Relaxed surfaces of Y4PtS2 (Cmcm)

Miller indices refer to the conventional cell with roughly a = 3.8 Å, b = 12.7 Å, c = 13.7 Å. A slab's termination, or an adsorbate's site, needn't be the most stable one. Unless it was free, the lattice is the bulk crystal's, which may come from another functional.

A (011) slab with H added as an adsorbate (HPt8S16Y32), relaxed in RPBE with the first 40 atoms held:
57
Lattice="7.7396 0 0 0 18.8537 0 0 0 25.6966" pbc="T T F"
Y 0 1.469 6.629
Y 3.87 1.469 6.629
S 0 17.655 7.273
S 3.87 17.655 7.273
Y 0 5.059 7.809
Y 3.87 5.059 7.809
Pt 1.935 2.812 8.084
Pt 5.805 2.812 8.084
S 1.935 6.973 8.387
S 5.805 6.973 8.387
Y 0 15.269 8.602
Y 3.87 15.269 8.602
Y 1.935 18.338 9.143
Y 5.805 18.338 9.143
Y 0 8.408 9.741
Y 3.87 8.408 9.741
S 1.935 10.404 9.955
S 5.805 10.404 9.955
Y 0 2.532 10.195
Y 3.87 2.532 10.195
Y 0 12.34 10.578
Y 3.87 12.34 10.578
Pt 1.935 14.626 10.578
Pt 5.805 14.626 10.578
Y 1.935 5.637 11.063
Y 5.805 5.637 11.063
S 0 18.781 11.056
S 3.87 18.781 11.056
S 1.935 3.113 12.14
S 5.805 3.113 12.14
Y 0 16.258 12.134
Y 3.87 16.258 12.134
Pt 0 7.269 12.619
Pt 3.87 7.269 12.619
Y 1.935 9.555 12.619
Y 5.805 9.555 12.619
Y 1.935 0.509 13.002
Y 5.805 0.509 13.002
S 0 11.491 13.242
S 3.87 11.491 13.242
Y 1.933 13.493 13.469
Y 5.807 13.493 13.469
Y 0 3.537 14.048
Y 3.87 3.445 14.135
Y 1.937 6.617 14.594
Y 5.803 6.617 14.594
S 0 14.94 14.811
S 3.87 14.935 14.808
Pt 0 0.214 15.038
Pt 3.87 0.336 15.151
Y 1.944 16.87 15.37
Y 5.796 16.87 15.37
S 1.921 4.237 15.912
S 5.818 4.237 15.912
Y 1.77 1.585 16.71
Y 5.97 1.585 16.71
H 0 1.873 18.038

A (011) slab with H added as an adsorbate (HPt8S16Y32), relaxed in RPBE with the first 40 atoms held:
57
Lattice="7.7396 0 0 0 18.8537 0 0 0 25.6966" pbc="T T F"
Y 0 1.469 6.629
Y 3.87 1.469 6.629
S 0 17.655 7.273
S 3.87 17.655 7.273
Y 0 5.059 7.809
Y 3.87 5.059 7.809
Pt 1.935 2.812 8.084
Pt 5.805 2.812 8.084
S 1.935 6.973 8.387
S 5.805 6.973 8.387
Y 0 15.269 8.602
Y 3.87 15.269 8.602
Y 1.935 18.338 9.143
Y 5.805 18.338 9.143
Y 0 8.408 9.741
Y 3.87 8.408 9.741
S 1.935 10.404 9.955
S 5.805 10.404 9.955
Y 0 2.532 10.195
Y 3.87 2.532 10.195
Y 0 12.34 10.578
Y 3.87 12.34 10.578
Pt 1.935 14.626 10.578
Pt 5.805 14.626 10.578
Y 1.935 5.637 11.063
Y 5.805 5.637 11.063
S 0 18.781 11.056
S 3.87 18.781 11.056
S 1.935 3.113 12.14
S 5.805 3.113 12.14
Y 0 16.258 12.134
Y 3.87 16.258 12.134
Pt 0 7.269 12.619
Pt 3.87 7.269 12.619
Y 1.935 9.555 12.619
Y 5.805 9.555 12.619
Y 1.935 0.509 13.002
Y 5.805 0.509 13.002
S 0 11.491 13.242
S 3.87 11.491 13.242
Y 1.932 13.489 13.455
Y 5.808 13.489 13.455
Y 3.87 3.578 14.034
Y 0 3.524 14.071
Y 1.931 6.625 14.592
Y 5.809 6.624 14.592
S 0 14.924 14.814
S 3.87 14.914 14.812
Pt 3.87 0.234 15.113
Pt 0 0.233 15.21
Y 1.96 16.826 15.365
Y 5.78 16.826 15.365
S 1.941 4.252 15.93
S 5.799 4.252 15.93
H 7.738 17.888 16.471
Y 1.987 1.62 16.571
Y 5.753 1.62 16.571

A (011) slab with H added as an adsorbate (HPt8S16Y32), relaxed in RPBE with the first 40 atoms held:
57
Lattice="7.7396 0 0 0 18.8537 0 0 0 25.6966" pbc="T T F"
Y 0 1.469 6.629
Y 3.87 1.469 6.629
S 0 17.655 7.273
S 3.87 17.655 7.273
Y 0 5.059 7.809
Y 3.87 5.059 7.809
Pt 1.935 2.812 8.084
Pt 5.805 2.812 8.084
S 1.935 6.973 8.387
S 5.805 6.973 8.387
Y 0 15.269 8.602
Y 3.87 15.269 8.602
Y 1.935 18.338 9.143
Y 5.805 18.338 9.143
Y 0 8.408 9.741
Y 3.87 8.408 9.741
S 1.935 10.404 9.955
S 5.805 10.404 9.955
Y 0 2.532 10.195
Y 3.87 2.532 10.195
Y 0 12.34 10.578
Y 3.87 12.34 10.578
Pt 1.935 14.626 10.578
Pt 5.805 14.626 10.578
Y 1.935 5.637 11.063
Y 5.805 5.637 11.063
S 0 18.781 11.056
S 3.87 18.781 11.056
S 1.935 3.113 12.14
S 5.805 3.113 12.14
Y 0 16.258 12.134
Y 3.87 16.258 12.134
Pt 0 7.269 12.619
Pt 3.87 7.269 12.619
Y 1.935 9.555 12.619
Y 5.805 9.555 12.619
Y 1.935 0.509 13.002
Y 5.805 0.509 13.002
S 0 11.491 13.242
S 3.87 11.491 13.242
Y 1.935 13.493 13.47
Y 5.805 13.493 13.471
Y 0.008 3.506 14.082
Y 3.862 3.506 14.082
Y 1.935 6.611 14.597
Y 5.805 6.636 14.597
S 3.871 14.94 14.811
S 7.738 14.94 14.811
Pt 0.001 0.288 15.103
Pt 3.869 0.288 15.103
Y 1.935 16.859 15.36
Y 5.805 16.87 15.379
S 1.935 4.219 15.934
S 5.805 4.261 15.889
Y 1.935 1.543 16.627
Y 5.805 1.606 16.736
H 5.805 1.394 18.778

A (011) slab with OH added as an adsorbate (HOPt8S16Y32), relaxed in RPBE with the first 40 atoms held:
58
Lattice="7.7396 0 0 0 18.8537 0 0 0 25.6966" pbc="T T F"
Y 0 1.469 6.629
Y 3.87 1.469 6.629
S 0 17.655 7.273
S 3.87 17.655 7.273
Y 0 5.059 7.809
Y 3.87 5.059 7.809
Pt 1.935 2.812 8.084
Pt 5.805 2.812 8.084
S 1.935 6.973 8.387
S 5.805 6.973 8.387
Y 0 15.269 8.602
Y 3.87 15.269 8.602
Y 1.935 18.338 9.143
Y 5.805 18.338 9.143
Y 0 8.408 9.741
Y 3.87 8.408 9.741
S 1.935 10.404 9.955
S 5.805 10.404 9.955
Y 0 2.532 10.195
Y 3.87 2.532 10.195
Y 0 12.34 10.578
Y 3.87 12.34 10.578
Pt 1.935 14.626 10.578
Pt 5.805 14.626 10.578
Y 1.935 5.637 11.063
Y 5.805 5.637 11.063
S 0 18.781 11.056
S 3.87 18.781 11.056
S 1.935 3.113 12.14
S 5.805 3.113 12.14
Y 0 16.258 12.134
Y 3.87 16.258 12.134
Pt 0 7.269 12.619
Pt 3.87 7.269 12.619
Y 1.935 9.555 12.619
Y 5.805 9.555 12.619
Y 1.935 0.509 13.002
Y 5.805 0.509 13.002
S 0 11.491 13.242
S 3.87 11.491 13.242
Y 1.934 13.496 13.47
Y 5.806 13.496 13.47
Y 3.87 3.438 14.142
Y 0 3.52 14.056
Y 1.937 6.617 14.591
Y 5.803 6.617 14.591
S 0 14.942 14.814
S 3.87 14.938 14.813
Pt 0 0.23 15.037
Pt 3.87 0.345 15.131
Y 1.94 16.879 15.361
Y 5.8 16.879 15.361
S 1.925 4.243 15.92
S 5.814 4.243 15.92
Y 1.783 1.583 16.741
Y 5.956 1.583 16.741
O 0 1.897 18.158
H 0 2.566 18.862

A (011) slab with OH added as an adsorbate (HOPt8S16Y32), relaxed in RPBE with the first 40 atoms held:
58
Lattice="7.7396 0 0 0 18.8537 0 0 0 25.6966" pbc="T T F"
Y 0 1.469 6.629
Y 3.87 1.469 6.629
S 0 17.655 7.273
S 3.87 17.655 7.273
Y 0 5.059 7.809
Y 3.87 5.059 7.809
Pt 1.935 2.812 8.084
Pt 5.805 2.812 8.084
S 1.935 6.973 8.387
S 5.805 6.973 8.387
Y 0 15.269 8.602
Y 3.87 15.269 8.602
Y 1.935 18.338 9.143
Y 5.805 18.338 9.143
Y 0 8.408 9.741
Y 3.87 8.408 9.741
S 1.935 10.404 9.955
S 5.805 10.404 9.955
Y 0 2.532 10.195
Y 3.87 2.532 10.195
Y 0 12.34 10.578
Y 3.87 12.34 10.578
Pt 1.935 14.626 10.578
Pt 5.805 14.626 10.578
Y 1.935 5.637 11.063
Y 5.805 5.637 11.063
S 0 18.781 11.056
S 3.87 18.781 11.056
S 1.935 3.113 12.14
S 5.805 3.113 12.14
Y 0 16.258 12.134
Y 3.87 16.258 12.134
Pt 0 7.269 12.619
Pt 3.87 7.269 12.619
Y 1.935 9.555 12.619
Y 5.805 9.555 12.619
Y 1.935 0.509 13.002
Y 5.805 0.509 13.002
S 0 11.491 13.242
S 3.87 11.491 13.242
Y 1.935 13.495 13.47
Y 5.805 13.495 13.47
Y 0 3.489 14.093
Y 3.87 3.489 14.093
Y 1.935 6.606 14.593
Y 5.805 6.634 14.596
S 0 14.942 14.812
S 3.87 14.942 14.812
Pt 3.894 0.295 15.097
Pt 7.716 0.295 15.097
Y 1.935 16.876 15.346
Y 5.805 16.874 15.383
S 1.935 4.22 15.933
S 5.805 4.271 15.892
Y 1.935 1.534 16.593
Y 5.805 1.611 16.843
O 5.805 1.598 18.891
H 5.805 1.379 19.829
